Relaxed structures: R-3m RbDyS2(10-14) on P4mm PbTiO3(210)

1 cell of RbDyS2(10-14) on 1 of PbTiO3(210), with [1-210] along [001]; the film is strained by +2.3% and −2.4% in the plane and +0.4% along its normal. The learned potential PET-MAD placed the film on the substrate, for up to three pairs of terminations. DFT then relaxed up to 6 Å on each side of the interface, with the rest of the substrate held and the rest of the film rigid, and the same atoms of each slab alone.

The interface (7 Dy, 33 O, 11 Pb, 7 Rb, 14 S and 11 Ti atoms), relaxed in r2SCAN+rVV10:
83
Lattice="4.1329 0 0 0 8.7102 0 0 0 53.76" pbc="T T F"
O 2.487 1.316 7.445
Pb 0.225 5.2 7.852
O 0.367 2.899 8.491
O 2.536 7.063 8.455
Pb 3.989 0.124 8.639
Ti 2.187 2.605 8.61
O 2.481 4.507 8.957
O 0.429 6.029 10.029
Ti 2.269 6.264 10.066
O 2.516 1.748 10.195
O 2.512 7.815 11.099
Pb 0.052 3.524 11.179
Ti 2.203 0.833 11.902
O 0.447 0.874 11.946
O 2.556 5.167 11.866
O 2.542 2.613 12.768
Pb 0.016 6.968 12.768
O 2.542 0 13.639
O 0.443 4.355 13.639
Ti 2.231 4.355 13.639
Pb 0.016 1.742 14.51
O 2.542 6.097 14.51
O 2.542 3.484 15.381
O 0.443 7.839 15.381
Ti 2.231 7.839 15.381
O 2.542 0.871 16.252
Pb 0.016 5.226 16.252
O 0.443 2.613 17.123
Ti 2.231 2.613 17.123
O 2.542 6.968 17.123
Pb 0.016 0 17.994
O 2.542 4.355 17.994
O 2.542 1.742 18.865
O 0.443 6.097 18.865
Ti 2.231 6.097 18.865
Pb 0.016 3.484 19.736
O 2.542 7.839 19.736
O 0.443 0.871 20.607
Ti 2.231 0.871 20.607
O 2.542 5.226 20.607
O 2.544 2.626 21.524
Pb 0.019 6.997 21.508
O 2.57 0.034 22.299
Ti 2.225 4.378 22.321
O 0.457 4.361 22.397
Pb 0.077 1.57 23.146
O 2.577 6.091 23.171
O 0.421 7.843 24.003
Ti 2.236 7.808 24.19
O 2.494 3.591 24.262
O 2.48 0.938 24.874
Pb 4.085 5.363 24.939
Ti 2.284 2.504 25.701
O 2.491 6.949 25.703
O 0.464 2.552 26.043
S 2.478 4.499 27.607
Rb 0.437 7.431 27.601
S 2.469 1.088 28.322
Dy 0.378 2.878 28.261
S 0.405 2.944 30.949
Rb 2.47 5.512 30.935
Dy 2.467 1.083 31.087
S 0.403 7.988 31.272
S 2.47 1.161 33.806
Dy 0.402 8.03 34.05
Rb 0.403 3.674 34.053
S 2.468 6.188 34.299
S 0.403 8.085 36.802
Rb 2.469 1.888 37.049
Dy 2.469 6.245 37.046
S 0.401 4.402 37.295
S 2.47 6.3 39.798
Rb 0.403 0.102 40.045
Dy 0.402 4.46 40.042
S 2.468 2.617 40.291
S 0.403 4.528 42.822
Dy 2.468 2.727 43.056
Rb 2.471 7.009 43.066
S 0.401 0.851 43.185
Dy 0.4 0.773 45.815
S 2.47 2.658 45.808
Rb 0.406 5.198 46.316
S 2.469 7.801 46.259

The strained slab of R-3m RbDyS2(10-14) alone (7 Dy, 7 Rb and 14 S atoms), relaxed in r2SCAN+rVV10:
28
Lattice="4.1329 0 0 0 8.7102 0 0 0 32" pbc="T T F"
Rb 0.405 7.268 6.74
S 2.469 4.658 6.808
S 2.469 1.097 7.251
Dy 0.401 2.972 7.251
S 0.401 2.903 9.864
Dy 2.468 1.032 9.997
Rb 2.467 5.458 10.004
S 0.401 7.95 10.226
S 2.467 1.152 12.755
Rb 0.4 3.665 13.002
Dy 0.4 8.022 12.998
S 2.465 6.179 13.248
S 0.401 8.077 15.751
Rb 2.467 1.879 15.998
Dy 2.466 6.236 15.995
S 0.399 4.394 16.244
S 2.467 6.291 18.747
Rb 0.4 0.094 18.994
Dy 0.4 4.451 18.991
S 2.465 2.608 19.24
S 0.401 4.519 21.771
Dy 2.466 2.719 22.005
Rb 2.469 7 22.015
S 0.398 0.842 22.134
Dy 0.397 0.764 24.764
S 2.467 2.649 24.757
S 2.466 7.792 25.208
Rb 0.404 5.189 25.265

The interface (7 Dy, 33 O, 11 Pb, 7 Rb, 14 S and 11 Ti atoms), relaxed in r2SCAN+rVV10:
83
Lattice="4.1329 0 0 0 8.7102 0 0 0 53.76" pbc="T T F"
O 0.549 2.516 7.239
O 2.388 7.176 7.631
Ti 2.258 2.722 7.696
Pb 0.102 8.415 8.283
O 2.443 4.346 8.369
O 2.506 1.66 9.116
Ti 2.212 6.16 9.075
O 0.398 6.185 9.275
Pb 0.036 3.622 10.227
O 2.563 7.834 10.169
O 0.466 0.871 10.932
Ti 2.231 0.823 10.972
O 2.557 5.187 10.991
O 2.568 2.607 11.808
Pb 0.001 6.95 11.799
O 2.542 0 12.71
O 0.443 4.355 12.71
Ti 2.231 4.355 12.71
Pb 0.016 1.742 13.581
O 2.542 6.097 13.581
O 2.542 3.484 14.452
O 0.443 7.839 14.452
Ti 2.231 7.839 14.452
O 2.542 0.871 15.323
Pb 0.016 5.226 15.323
O 0.443 2.613 16.194
Ti 2.231 2.613 16.194
O 2.542 6.968 16.194
Pb 0.016 0 17.065
O 2.542 4.355 17.065
O 2.542 1.742 17.936
O 0.443 6.097 17.936
Ti 2.231 6.097 17.936
Pb 0.016 3.484 18.807
O 2.542 7.839 18.807
O 0.443 0.871 19.678
Ti 2.231 0.871 19.678
O 2.542 5.226 19.678
O 2.535 2.621 20.516
Pb 4.119 6.945 20.57
O 0.432 4.341 21.351
Ti 2.188 4.385 21.407
O 2.54 0.072 21.473
Pb 0.076 1.704 22.103
O 2.457 6.128 22.213
O 2.47 3.448 23.106
Ti 2.277 7.631 23.259
O 0.425 7.917 23.306
O 2.469 0.752 24.386
Ti 2.208 2.613 24.656
O 0.387 2.38 24.789
O 2.503 6.883 24.914
Pb 0.058 5.251 25.231
Pb 0.278 0.103 25.448
O 2.468 3.776 26.06
S 0.29 5.643 27.978
Dy 2.365 3.785 28.231
Rb 2.357 8.128 28.326
S 0.301 1.951 28.481
S 2.364 3.858 31.022
Dy 0.298 2.039 31.24
Rb 0.297 6.374 31.255
S 2.364 0.196 31.489
S 0.299 2.11 33.991
Dy 2.364 0.269 34.234
Rb 2.365 4.623 34.237
S 0.297 7.137 34.483
S 2.365 0.324 36.987
Rb 0.298 2.837 37.234
Dy 0.298 7.194 37.23
S 2.363 5.351 37.48
S 0.299 7.249 39.983
Rb 2.365 1.052 40.23
Dy 2.364 5.409 40.227
S 0.297 3.566 40.476
S 2.365 5.477 43.006
Dy 0.297 3.676 43.241
Rb 0.3 7.958 43.251
S 2.363 1.8 43.369
Dy 2.362 1.722 46
S 0.299 3.607 45.993
S 0.297 0.04 46.444
Rb 2.368 6.147 46.501
